Relaxed point defects in LiSi2Cu3O6 (C2/m)

Each is one defect in a periodic cell, named by the atoms that it adds and removes. Nearby atoms may have rearranged, and its site needn't be the most stable one. Unless it was free, the lattice is the bulk crystal's, which may come from another functional.

One Li vacancy (Cu48Li15O96Si32, charge -1), relaxed in r2SCAN:
191
Lattice="9.5548 -8.2693 0.0067 -9.5548 -8.2693 -0.0067 -6.343 0 -11.2526" pbc="T T T"
Li -11.133 -8.269 -11.255
O -7.25 -14.974 -10.287
O -4.841 -13.934 -10.293
O -6.957 -12.402 -10.298
O -2.182 -12.4 -10.295
O -9.617 -10.877 -10.305
O -4.838 -10.875 -10.299
O -0.065 -10.874 -10.298
O -12.005 -9.801 -10.307
O -7.228 -9.797 -10.304
O -2.453 -9.794 -10.298
O -14.079 -8.269 -10.285
O -9.347 -8.269 -10.299
O -4.572 -8.269 -10.295
O 0.21 -8.269 -10.286
O -12.005 -6.737 -10.307
O -7.228 -6.741 -10.304
O -2.453 -6.744 -10.298
O -9.617 -5.661 -10.306
O -4.838 -5.663 -10.299
O -0.065 -5.665 -10.298
O -6.957 -4.136 -10.298
O -2.182 -4.138 -10.295
O -4.841 -2.604 -10.293
O -7.25 -1.565 -10.287
Cu -4.76 -13.831 -8.438
Cu -7.147 -12.406 -8.445
Cu -2.369 -12.404 -8.441
Cu -9.535 -10.983 -8.446
Cu -4.757 -10.984 -8.441
Cu 0.023 -10.98 -8.44
Cu -11.925 -9.692 -8.449
Cu -7.147 -9.695 -8.444
Cu -2.367 -9.691 -8.439
Cu 2.414 -9.686 -8.441
Cu -9.538 -8.269 -8.446
Cu -4.758 -8.269 -8.441
Cu 0.027 -8.269 -8.435
Cu 4.785 -8.269 -8.441
Cu 2.414 -6.853 -8.441
Cu -11.924 -6.847 -8.449
Cu -7.147 -6.844 -8.444
Cu -2.366 -6.848 -8.439
Cu -9.536 -5.556 -8.446
Cu -4.757 -5.555 -8.441
Cu 0.022 -5.559 -8.441
Cu -7.147 -4.132 -8.445
Cu -2.369 -4.135 -8.441
Cu -4.76 -2.707 -8.438
O -2.286 -15.012 -6.578
O -4.675 -13.932 -6.577
O -7.334 -12.404 -6.585
O -2.556 -12.404 -6.583
O -9.452 -10.876 -6.584
O -4.675 -10.877 -6.578
O 0.104 -10.876 -6.576
O -7.064 -9.797 -6.581
O -2.286 -9.798 -6.577
O 2.493 -9.797 -6.575
O -9.722 -8.27 -6.589
O -4.944 -8.27 -6.585
O -0.167 -8.27 -6.579
O 4.608 -8.27 -6.578
O -7.064 -6.742 -6.581
O -2.286 -6.742 -6.577
O 2.493 -6.742 -6.575
O -9.452 -5.663 -6.584
O -4.675 -5.662 -6.578
O 0.104 -5.664 -6.576
O -7.334 -4.135 -6.585
O -2.556 -4.135 -6.583
O -4.675 -2.607 -6.577
O -2.287 -1.528 -6.578
Si -3.172 -13.783 -5.626
Li -5.561 -12.405 -5.627
Li -0.782 -12.405 -5.626
Si -7.95 -11.025 -5.629
Si -3.171 -11.027 -5.626
Si 1.607 -11.025 -5.624
Si -10.337 -9.646 -5.632
Si -5.561 -9.647 -5.628
Si -0.782 -9.647 -5.624
Si 3.994 -9.646 -5.621
Li -7.95 -8.269 -5.628
Li -3.171 -8.269 -5.626
Li 1.607 -8.269 -5.624
Si -10.337 -6.892 -5.632
Si -5.561 -6.891 -5.628
Si -0.782 -6.891 -5.624
Si 3.994 -6.892 -5.621
Si -7.951 -5.514 -5.629
Si -3.171 -5.512 -5.626
Si 1.607 -5.513 -5.624
Li -5.561 -4.134 -5.627
Li -0.782 -4.134 -5.626
Si -3.172 -2.756 -5.626
Li -3.171 0 -5.626
O -4.056 -15.011 -4.674
O -1.668 -13.932 -4.676
O -3.787 -12.404 -4.67
O 0.991 -12.404 -4.667
O -6.446 -10.875 -4.677
O -1.668 -10.877 -4.674
O 3.109 -10.876 -4.669
O -8.836 -9.796 -4.677
O -4.057 -9.797 -4.676
O 0.72 -9.797 -4.672
O -10.951 -8.269 -4.674
O -6.176 -8.269 -4.673
O -1.399 -8.269 -4.668
O 3.379 -8.269 -4.664
O -8.835 -6.742 -4.677
O -4.057 -6.741 -4.675
O 0.721 -6.741 -4.672
O -6.447 -5.663 -4.677
O -1.668 -5.661 -4.674
O 3.109 -5.663 -4.669
O -3.787 -4.134 -4.67
O 0.991 -4.134 -4.667
O -1.668 -2.606 -4.676
O -4.057 -1.527 -4.675
Cu -1.584 -13.831 -2.815
Cu -3.974 -12.404 -2.812
Cu 0.804 -12.406 -2.807
Cu -6.365 -10.98 -2.812
Cu -1.586 -10.984 -2.812
Cu 3.193 -10.983 -2.807
Cu -8.757 -9.686 -2.812
Cu -3.977 -9.691 -2.813
Cu 0.804 -9.695 -2.809
Cu 5.581 -9.692 -2.804
Cu -11.128 -8.269 -2.812
Cu -6.37 -8.269 -2.818
Cu -1.585 -8.269 -2.811
Cu 3.195 -8.269 -2.807
Cu -8.757 -6.853 -2.812
Cu -3.976 -6.848 -2.813
Cu 0.804 -6.844 -2.809
Cu 5.582 -6.847 -2.803
Cu -6.366 -5.559 -2.812
Cu -1.586 -5.555 -2.812
Cu 3.192 -5.555 -2.807
Cu -3.974 -4.135 -2.812
Cu 0.804 -4.132 -2.807
Cu -1.583 -2.707 -2.815
O 0.907 -14.974 -0.966
O -1.502 -13.935 -0.96
O -4.161 -12.401 -0.958
O 0.614 -12.402 -0.954
O -6.278 -10.874 -0.955
O -1.505 -10.876 -0.954
O -3.891 -9.794 -0.955
O -6.553 -8.269 -0.967
O -1.771 -8.27 -0.957
O 3.004 -8.27 -0.953
O 7.736 -8.27 -0.968
O -3.891 -6.745 -0.955
O -6.278 -5.665 -0.955
O -1.505 -5.663 -0.954
O -4.161 -4.139 -0.958
O 0.614 -4.137 -0.954
O -1.502 -2.605 -0.959
O 0.907 -1.565 -0.966
O 3.274 -10.877 -0.947
O 0.885 -9.798 -0.949
O 5.662 -9.802 -0.946
O 0.885 -6.741 -0.949
O 5.662 -6.738 -0.946
O 3.274 -5.662 -0.947
Si 0 -13.821 0
Li -2.384 -12.415 -0.001
Li 2.384 -12.415 0.001
Si -4.787 -11.022 -0.004
Si 0 -11.038 0
Si 4.787 -11.022 0.004
Si -7.198 -9.628 -0.005
Si -2.39 -9.649 -0.003
Si 2.39 -9.649 0.003
Si 7.198 -9.629 0.005
Li 0 -8.269 0
Li 4.79 -8.269 0.002
Si -7.198 -6.91 -0.005
Si -2.39 -6.89 -0.003
Si 2.39 -6.89 0.003
Si 7.199 -6.91 0.005
Si -4.787 -5.517 -0.004
Si 0 -5.501 0
Si 4.787 -5.517 0.004
Li -2.384 -4.124 -0.001
Li 2.384 -4.124 0.001
Si 0 -2.718 0
